Relaxed structures from a DFT study of AlMe2Cl adsorbed on fluorinated bixbyite In2O3(111), with 3.4 bridging F per nm²

They can include metastable forms and reference structures, such as a clean host or a free molecule. Learned potentials proposed many of the starting structures, and made any amorphous part.

A slab (AlC2ClF12H6In48O66), relaxed in r2SCAN+rVV10 with the first 43 atoms held:
136
Lattice="14.3236 0 0 -7.1618 12.4046 0 0 0 30" pbc="T T F"
F 4.151 0.143 5.001
F 12.12 3.526 5
F 5.206 8.733 5
F -0.077 6.39 5.285
F 1.662 9.144 5.285
F -1.592 9.274 5.285
O 3.451 6.006 5.653
O -3.689 6.41 5.653
O 0.231 12.391 5.653
O 8.844 3.03 5.839
O 5.36 3.228 5.839
O 7.274 6.145 5.839
O 10.521 0.148 5.889
O 2.026 3.216 5.889
O 8.93 9.039 5.889
In -1.907 5.341 6.19
In 3.485 8.084 6.189
In -1.586 11.382 6.19
In 3.672 1.929 6.34
In 7.034 1.99 6.258
In 10.812 2.217 6.339
In 9.079 5.097 6.258
In 5.365 5.315 6.258
In 6.994 8.256 6.339
In -0.003 8.269 6.433
In 1.715 5.209 6.535
In -3.512 8.311 6.535
In 1.789 11.287 6.535
In 0.351 2.24 6.654
In -5.401 10.977 6.654
In 5.042 11.591 6.654
O 1.878 0.639 6.799
O 12.827 1.309 6.797
O 6.772 10.455 6.797
O -0.246 4.362 7.107
O 3.502 10.012 7.106
O -3.265 10.432 7.107
O 5.278 0.785 7.202
O 11.001 4.179 7.202
O 5.2 7.438 7.201
O -1.668 7.31 7.318
O 1.661 7.307 7.317
O -0.001 10.191 7.318
O 7.316 2.239 8.328
O 5.458 4.938 8.32
O 8.722 5.204 8.328
O 10.557 1.849 8.539
O 3.481 2.341 8.527
O 7.446 8.219 8.529
O 1.925 4.874 8.711
O -3.909 8.277 8.708
O 1.969 11.648 8.704
O 0.29 2.039 8.842
O -5.561 11.136 8.832
O 5.26 11.652 8.83
In 2.062 0.872 9.147
In 12.541 1.355 9.145
In 6.877 10.184 9.142
In 5.424 1.283 9.208
In 10.491 4.045 9.209
In 5.57 7.065 9.203
In -0.007 4.161 9.332
In -3.575 10.328 9.31
In 3.572 10.338 9.31
In 7.159 4.128 9.365
In 8.758 1.199 9.467
In 3.826 4.216 9.451
In 1.792 6.923 9.475
In 8.891 6.979 9.455
In -2.066 7.381 9.479
In 0.27 10.482 9.475
O -0.306 6.247 9.831
O 1.897 9.035 9.779
O -1.604 9.523 9.799
O 5.182 9.042 9.926
O -3.259 12.374 9.921
O -1.928 3.401 9.957
O 6.881 0.04 10.132
O 3.784 6.408 10.106
O 10.827 5.914 10.153
O 5.6 3.038 10.377
O 8.882 3.319 10.376
O 6.997 6.028 10.372
O 12.645 0.945 11.284
O 1.664 0.977 11.282
O 7.157 10.479 11.284
O 3.318 4.067 11.443
O 8.992 7.505 11.449
O 9.123 0.848 11.472
O -3.89 10.222 11.498
O 3.622 10.662 11.514
O 0.212 3.985 11.589
O 1.558 6.966 11.733
O -1.924 7.588 11.789
O 0.37 10.185 11.833
In 2.114 9.075 11.976
In -1.776 9.661 11.991
In -1.685 3.015 12.094
In -0.308 6.103 12.063
In 5.354 9.4 12.097
In -3.655 12.349 12.088
In 7.164 12.397 12.139
In 3.513 6.044 12.307
In 10.587 6.389 12.309
In 0.168 12.399 12.326
In 10.836 0.177 12.447
In 1.898 2.929 12.447
In 8.721 9.328 12.422
In 8.951 2.954 12.452
In 5.235 3.156 12.455
In 7.256 6.292 12.452
O -1.778 11.608 12.745
O 8.946 5.062 12.849
O 3.802 8.126 12.751
O 7.052 2.108 12.873
O -2.092 5.023 12.898
O 5.46 5.226 12.863
O 3.666 1.835 13.002
O 10.898 2.267 13.006
O 6.913 8.314 13.006
F 0.06 1.849 13.285
F -5.562 11.421 13.311
F 5.498 11.517 13.316
F 2.24 4.729 13.642
F -4.124 8.246 13.588
F 1.956 11.916 13.642
Cl -0.295 6.83 14.539
Al -1.885 5.132 14.728
H 0.131 3.554 15.185
H -3.903 6.766 15.225
H -1.381 2.652 15.362
C -0.912 3.63 15.501
H 10.037 5.08 15.582
C 10.838 5.826 15.593
H -0.888 3.808 16.582
H -3.232 6.003 16.645

A slab (AlC2ClF12H6In48O66), relaxed in r2SCAN+rVV10 with the first 43 atoms held:
136
Lattice="14.3236 0 0 -7.1618 12.4046 0 0 0 30" pbc="T T F"
F 4.151 0.143 5.001
F 12.12 3.526 5
F 5.206 8.733 5
F -0.077 6.39 5.285
F 1.662 9.144 5.285
F -1.592 9.274 5.285
O 3.451 6.006 5.653
O -3.689 6.41 5.653
O 0.231 12.391 5.653
O 8.844 3.03 5.839
O 5.36 3.228 5.839
O 7.274 6.145 5.839
O 10.521 0.148 5.889
O 2.026 3.216 5.889
O 8.93 9.039 5.889
In -1.907 5.341 6.19
In 3.485 8.084 6.189
In -1.586 11.382 6.19
In 3.672 1.929 6.34
In 7.034 1.99 6.258
In 10.812 2.217 6.339
In 9.079 5.097 6.258
In 5.365 5.315 6.258
In 6.994 8.256 6.339
In -0.003 8.269 6.433
In 1.715 5.209 6.535
In -3.512 8.311 6.535
In 1.789 11.287 6.535
In 0.351 2.24 6.654
In -5.401 10.977 6.654
In 5.042 11.591 6.654
O 1.878 0.639 6.799
O 12.827 1.309 6.797
O 6.772 10.455 6.797
O -0.246 4.362 7.107
O 3.502 10.012 7.106
O -3.265 10.432 7.107
O 5.278 0.785 7.202
O 11.001 4.179 7.202
O 5.2 7.438 7.201
O -1.668 7.31 7.318
O 1.661 7.307 7.317
O -0.001 10.191 7.318
O 7.296 2.246 8.336
O 5.436 4.936 8.329
O 8.706 5.2 8.322
O 10.549 1.844 8.537
O 3.476 2.344 8.549
O 7.452 8.216 8.53
O 1.934 4.872 8.721
O -3.91 8.287 8.703
O 1.966 11.65 8.705
O 0.297 2.028 8.837
O -5.56 11.128 8.828
O 5.263 11.652 8.832
In 2.059 0.854 9.129
In 6.879 10.181 9.145
In 5.413 1.29 9.211
In 12.54 1.353 9.152
In 10.486 4.044 9.206
In 5.586 7.067 9.194
In -0.007 4.152 9.329
In -3.574 10.322 9.306
In 3.572 10.339 9.309
In 7.146 4.134 9.368
In 8.75 1.205 9.466
In 3.813 4.217 9.501
In 1.777 6.919 9.48
In 8.905 6.974 9.456
In -2.062 7.387 9.477
In 0.272 10.49 9.469
O -0.301 6.245 9.812
O 1.898 9.03 9.779
O -1.601 9.536 9.784
O -1.927 3.391 9.924
O 5.183 9.04 9.927
O -3.263 12.364 9.92
O 6.87 0.049 10.13
O 10.821 5.926 10.106
O 3.793 6.416 10.1
O 5.556 3.058 10.393
O 8.872 3.325 10.38
O 7 6.031 10.375
O 1.652 0.924 11.266
O 12.649 0.959 11.301
O 7.171 10.474 11.286
O 9.111 0.849 11.468
O 9.024 7.475 11.459
O -3.886 10.202 11.508
O 3.621 10.671 11.505
O 0.254 3.928 11.557
O 3.272 4.133 11.551
O 1.558 6.948 11.751
O -1.904 7.623 11.78
O 0.378 10.201 11.819
In -0.351 6.077 12.043
In 2.107 9.08 11.97
In -1.757 9.67 11.976
In -1.73 3.064 12.089
In 5.375 9.426 12.093
In -3.653 12.313 12.082
In 7.146 12.384 12.161
In 7.326 0.002 12.324
In 3.602 6.134 12.257
In 10.641 6.335 12.311
In 10.827 0.18 12.441
In 1.868 2.814 12.361
In 8.748 9.29 12.444
In 8.952 2.953 12.463
In 5.236 3.167 12.477
In 7.304 6.291 12.453
O -2.061 5.037 12.699
O 3.813 8.173 12.759
O -1.773 11.604 12.753
O 7.041 2.112 12.876
O 8.958 5.045 12.877
O 5.49 5.242 12.856
O 3.664 1.816 12.956
O 10.88 2.243 13.013
O 6.922 8.309 13.002
F 0.086 1.827 13.335
F -5.556 11.405 13.315
F 5.495 11.486 13.32
F -4.144 8.137 13.637
F 1.942 11.908 13.636
F -0.073 6.818 14.091
Cl 2.256 4.771 14.338
H 2.695 8.036 15.184
Al 0.839 6.282 15.488
H -0.814 4.411 16.015
C 2.038 7.723 16.003
H 1.478 8.607 16.325
C -0.266 5.149 16.609
H 2.689 7.443 16.835
H -1.012 5.733 17.156
H 0.319 4.6 17.351

A slab (AlC2ClF12H6In48O66), relaxed in r2SCAN+rVV10 with the first 43 atoms held:
136
Lattice="14.3236 0 0 -7.1618 12.4046 0 0 0 30" pbc="T T F"
F 4.151 0.143 5.001
F 12.12 3.526 5
F 5.206 8.733 5
F -0.077 6.39 5.285
F 1.662 9.144 5.285
F -1.592 9.274 5.285
O 3.451 6.006 5.653
O -3.689 6.41 5.653
O 0.231 12.391 5.653
O 8.844 3.03 5.839
O 5.36 3.228 5.839
O 7.274 6.145 5.839
O 10.521 0.148 5.889
O 2.026 3.216 5.889
O 8.93 9.039 5.889
In -1.907 5.341 6.19
In 3.485 8.084 6.189
In -1.586 11.382 6.19
In 3.672 1.929 6.34
In 7.034 1.99 6.258
In 10.812 2.217 6.339
In 9.079 5.097 6.258
In 5.365 5.315 6.258
In 6.994 8.256 6.339
In -0.003 8.269 6.433
In 1.715 5.209 6.535
In -3.512 8.311 6.535
In 1.789 11.287 6.535
In 0.351 2.24 6.654
In -5.401 10.977 6.654
In 5.042 11.591 6.654
O 1.878 0.639 6.799
O 12.827 1.309 6.797
O 6.772 10.455 6.797
O -0.246 4.362 7.107
O 3.502 10.012 7.106
O -3.265 10.432 7.107
O 5.278 0.785 7.202
O 11.001 4.179 7.202
O 5.2 7.438 7.201
O -1.668 7.31 7.318
O 1.661 7.307 7.317
O -0.001 10.191 7.318
O 7.305 2.247 8.328
O 5.44 4.946 8.328
O 8.706 5.206 8.32
O 10.553 1.844 8.528
O 3.481 2.334 8.539
O 7.446 8.216 8.527
O 1.937 4.872 8.704
O -3.907 8.297 8.712
O 1.958 11.648 8.707
O 0.295 2.02 8.83
O -5.545 11.13 8.842
O 5.26 11.649 8.832
In 2.06 0.863 9.144
In 12.539 1.354 9.142
In 6.882 10.179 9.146
In 5.416 1.294 9.209
In 10.493 4.046 9.204
In 5.558 7.062 9.207
In 0.002 4.139 9.311
In -3.559 10.327 9.332
In 3.567 10.333 9.31
In 7.154 4.138 9.365
In 8.757 1.212 9.454
In 3.818 4.218 9.467
In 1.777 6.926 9.474
In 8.897 6.98 9.452
In -2.066 7.389 9.476
In 0.26 10.5 9.478
O -0.289 6.241 9.779
O 1.884 9.029 9.798
O -1.602 9.543 9.832
O -1.925 3.393 9.927
O 5.18 9.036 9.921
O -3.256 12.37 9.956
O 10.816 5.92 10.107
O 3.753 6.422 10.131
O 6.867 0.069 10.152
O 5.591 3.05 10.376
O 8.88 3.328 10.372
O 6.989 6.033 10.377
O 1.654 0.978 11.283
O 12.654 0.963 11.284
O 7.172 10.472 11.281
O 9.163 0.862 11.448
O 9.021 7.495 11.444
O 0.257 3.934 11.515
O 3.331 4.076 11.472
O 3.633 10.66 11.498
O -3.82 10.226 11.589
O -1.911 7.569 11.735
O 1.471 6.988 11.832
O 0.369 10.275 11.787
In -0.363 6.033 11.976
In 2.09 9.109 11.99
In 14.312 -0.001 12.139
In -1.702 3.065 12.097
In 5.357 9.392 12.087
In -1.725 9.617 12.064
In -3.712 12.354 12.093
In 7.399 0.039 12.308
In 3.489 6.056 12.326
In 10.637 6.338 12.308
In 10.876 0.185 12.423
In 1.893 2.929 12.447
In 8.746 9.294 12.446
In 8.98 2.972 12.452
In 5.241 3.172 12.452
In 7.274 6.29 12.455
O 3.777 8.137 12.744
O 7.07 2.124 12.848
O -2.029 5.046 12.751
O 8.954 5.06 12.863
O 5.458 5.241 12.873
O -1.769 11.703 12.896
O 3.672 1.83 13.006
O 10.902 2.258 13.007
O 6.914 8.309 13.001
F 0.06 1.881 13.316
F -5.596 11.425 13.284
F 5.506 11.508 13.311
F 2.176 4.75 13.642
F -4.188 8.098 13.641
F 2.037 11.852 13.589
Cl -1.091 9.248 14.539
Al -1.778 11.469 14.725
H 7.8 0.015 15.228
H -4.145 10.497 15.181
H -4.186 12.258 15.349
C -3.566 11.369 15.494
C 6.775 0.119 15.589
H 6.524 1.184 15.567
H -3.425 11.267 16.577
H -0.366 12.225 16.644

A slab (AlC2ClF12H6In48O66), relaxed in r2SCAN+rVV10 with the first 43 atoms held:
136
Lattice="14.3236 0 0 -7.1618 12.4046 0 0 0 30" pbc="T T F"
F 4.151 0.143 5.001
F 12.12 3.526 5
F 5.206 8.733 5
F -0.077 6.39 5.285
F 1.662 9.144 5.285
F -1.592 9.274 5.285
O 3.451 6.006 5.653
O -3.689 6.41 5.653
O 0.231 12.391 5.653
O 8.844 3.03 5.839
O 5.36 3.228 5.839
O 7.274 6.145 5.839
O 10.521 0.148 5.889
O 2.026 3.216 5.889
O 8.93 9.039 5.889
In -1.907 5.341 6.19
In 3.485 8.084 6.189
In -1.586 11.382 6.19
In 3.672 1.929 6.34
In 7.034 1.99 6.258
In 10.812 2.217 6.339
In 9.079 5.097 6.258
In 5.365 5.315 6.258
In 6.994 8.256 6.339
In -0.003 8.269 6.433
In 1.715 5.209 6.535
In -3.512 8.311 6.535
In 1.789 11.287 6.535
In 0.351 2.24 6.654
In -5.401 10.977 6.654
In 5.042 11.591 6.654
O 1.878 0.639 6.799
O 12.827 1.309 6.797
O 6.772 10.455 6.797
O -0.246 4.362 7.107
O 3.502 10.012 7.106
O -3.265 10.432 7.107
O 5.278 0.785 7.202
O 11.001 4.179 7.202
O 5.2 7.438 7.201
O -1.668 7.31 7.318
O 1.661 7.307 7.317
O -0.001 10.191 7.318
O 7.296 2.246 8.336
O 5.437 4.936 8.329
O 8.706 5.2 8.323
O 10.549 1.844 8.537
O 3.476 2.344 8.549
O 7.452 8.216 8.531
O 1.934 4.872 8.72
O -3.91 8.286 8.704
O 1.966 11.65 8.705
O 0.296 2.028 8.837
O -5.56 11.128 8.828
O 5.263 11.651 8.833
In 2.059 0.854 9.129
In 6.879 10.181 9.146
In 5.412 1.29 9.211
In 12.54 1.353 9.152
In 10.487 4.044 9.206
In 5.587 7.067 9.194
In -0.006 4.152 9.329
In -3.575 10.322 9.306
In 3.572 10.339 9.309
In 7.147 4.133 9.368
In 8.75 1.205 9.466
In 3.813 4.217 9.501
In 1.778 6.919 9.479
In 8.905 6.974 9.457
In -2.062 7.387 9.477
In 0.272 10.49 9.469
O -0.301 6.245 9.811
O 1.898 9.03 9.778
O -1.601 9.536 9.784
O -1.927 3.391 9.925
O 5.183 9.04 9.928
O -3.263 12.364 9.92
O 6.87 0.05 10.13
O 10.822 5.926 10.107
O 3.794 6.417 10.1
O 5.556 3.058 10.392
O 8.873 3.325 10.38
O 7 6.031 10.376
O 1.651 0.924 11.268
O 12.648 0.959 11.301
O 7.171 10.473 11.287
O 9.111 0.849 11.468
O 9.024 7.474 11.46
O -3.886 10.202 11.509
O 3.621 10.67 11.505
O 0.254 3.928 11.556
O 3.272 4.133 11.551
O 1.56 6.946 11.748
O -1.903 7.623 11.782
O 0.378 10.201 11.818
In -0.349 6.077 12.042
In 2.106 9.079 11.968
In -1.757 9.67 11.976
In -1.729 3.064 12.091
In 5.373 9.424 12.094
In -3.653 12.312 12.082
In 7.145 12.383 12.162
In 7.327 0.002 12.324
In 3.602 6.135 12.256
In 10.642 6.335 12.312
In 10.827 0.18 12.442
In 1.868 2.814 12.363
In 8.747 9.29 12.445
In 8.953 2.953 12.463
In 5.235 3.167 12.477
In 7.304 6.29 12.453
O -2.058 5.039 12.702
O 3.81 8.173 12.765
O -1.772 11.604 12.753
O 7.042 2.113 12.876
O 8.959 5.045 12.877
O 5.49 5.243 12.856
O 3.665 1.815 12.955
O 10.881 2.244 13.013
O 6.921 8.308 13.002
F 0.082 1.828 13.334
F -5.556 11.404 13.316
F 5.494 11.485 13.321
F -4.144 8.137 13.637
F 1.942 11.909 13.637
F -0.051 6.824 14.086
Cl 2.248 4.743 14.336
H 2.671 7.953 15.323
Al 0.796 6.213 15.495
H -0.893 4.337 15.84
C 2.006 7.6 16.119
C -0.373 5.038 16.501
H 1.462 8.473 16.496
H 2.648 7.252 16.933
H -1.146 5.599 17.035
H 0.166 4.446 17.244

A slab (AlC2ClF12H6In48O66), relaxed in r2SCAN+rVV10 with the first 43 atoms held:
136
Lattice="14.3236 0 0 -7.1618 12.4046 0 0 0 30" pbc="T T F"
F 4.151 0.143 5.001
F 12.12 3.526 5
F 5.206 8.733 5
F -0.077 6.39 5.285
F 1.662 9.144 5.285
F -1.592 9.274 5.285
O 3.451 6.006 5.653
O -3.689 6.41 5.653
O 0.231 12.391 5.653
O 8.844 3.03 5.839
O 5.36 3.228 5.839
O 7.274 6.145 5.839
O 10.521 0.148 5.889
O 2.026 3.216 5.889
O 8.93 9.039 5.889
In -1.907 5.341 6.19
In 3.485 8.084 6.189
In -1.586 11.382 6.19
In 3.672 1.929 6.34
In 7.034 1.99 6.258
In 10.812 2.217 6.339
In 9.079 5.097 6.258
In 5.365 5.315 6.258
In 6.994 8.256 6.339
In -0.003 8.269 6.433
In 1.715 5.209 6.535
In -3.512 8.311 6.535
In 1.789 11.287 6.535
In 0.351 2.24 6.654
In -5.401 10.977 6.654
In 5.042 11.591 6.654
O 1.878 0.639 6.799
O 12.827 1.309 6.797
O 6.772 10.455 6.797
O -0.246 4.362 7.107
O 3.502 10.012 7.106
O -3.265 10.432 7.107
O 5.278 0.785 7.202
O 11.001 4.179 7.202
O 5.2 7.438 7.201
O -1.668 7.31 7.318
O 1.661 7.307 7.317
O -0.001 10.191 7.318
O 7.302 2.284 8.323
O 5.385 4.957 8.349
O 8.708 5.194 8.327
O 10.537 1.836 8.55
O 7.455 8.203 8.517
O 3.451 2.366 8.562
O 1.943 4.899 8.72
O -3.886 8.281 8.704
O 1.963 11.644 8.715
O 0.303 2.03 8.827
O -5.551 11.111 8.824
O 5.256 11.64 8.816
In 2.05 0.836 9.129
In 12.543 1.346 9.134
In 6.877 10.175 9.125
In 5.361 1.349 9.184
In 10.485 4.035 9.206
In 5.569 7.051 9.2
In 0.015 4.155 9.348
In -3.55 10.307 9.338
In 3.548 10.294 9.314
In 7.136 4.139 9.363
In 1.829 6.983 9.403
In 8.918 6.978 9.435
In 8.743 1.208 9.5
In -2.026 7.397 9.507
In 0.274 10.503 9.47
In 3.785 4.229 9.568
O -1.577 9.52 9.832
O -1.921 3.399 9.901
O -0.162 6.315 9.944
O 1.875 8.993 9.941
O 5.186 9.013 9.893
O -3.268 12.361 9.912
O 6.84 0.151 10.029
O 10.852 5.919 10.092
O 3.731 6.44 10.186
O 5.538 3.09 10.4
O 8.871 3.297 10.387
O 6.988 6.024 10.368
O 1.635 0.901 11.261
O 12.647 0.952 11.265
O 7.178 10.452 11.257
O 9.017 7.454 11.439
O 3.718 10.751 11.399
O 0.234 3.865 11.513
O -3.856 10.155 11.526
O 9.045 0.82 11.591
O 3.279 4.16 11.644
O 0.4 10.516 11.627
O -1.91 7.579 11.777
In 5.366 9.421 12.049
In -1.708 3.032 12.08
In -0.394 6.03 12.109
In -1.624 9.635 12.092
In -3.693 12.269 12.076
In 7.137 12.356 12.139
In 7.1 0.16 12.172
In 10.634 6.325 12.304
In 2.1 9.575 12.349
In 10.884 0.195 12.418
In 1.854 2.786 12.383
In 3.632 6.198 12.356
In 7.319 6.292 12.44
In 8.751 9.274 12.427
In 8.953 2.956 12.475
In 5.177 3.206 12.486
O -2.087 5 12.728
O 3.7 8.277 12.679
O 1.516 6.236 12.836
O -1.825 11.609 12.768
O 3.673 1.78 12.909
O 6.998 2.186 12.882
O 8.961 5.036 12.872
O 5.507 5.277 12.868
O 10.887 2.239 13
O 6.902 8.301 12.97
F -0.002 1.783 13.299
F -5.562 11.378 13.302
F 5.532 11.463 13.303
F -4.192 8.071 13.641
F 2.475 11.326 13.644
Cl 0.149 8.785 13.935
F 1.783 3.867 14.223
Al 1.596 5.618 14.536
H 4.322 5.961 14.837
H -0.987 5.709 14.979
C 3.341 6.197 15.263
H 3.333 7.273 15.458
C -0.059 5.76 15.561
H -0.105 6.688 16.135
H 3.354 5.689 16.237
H -0.11 4.927 16.269
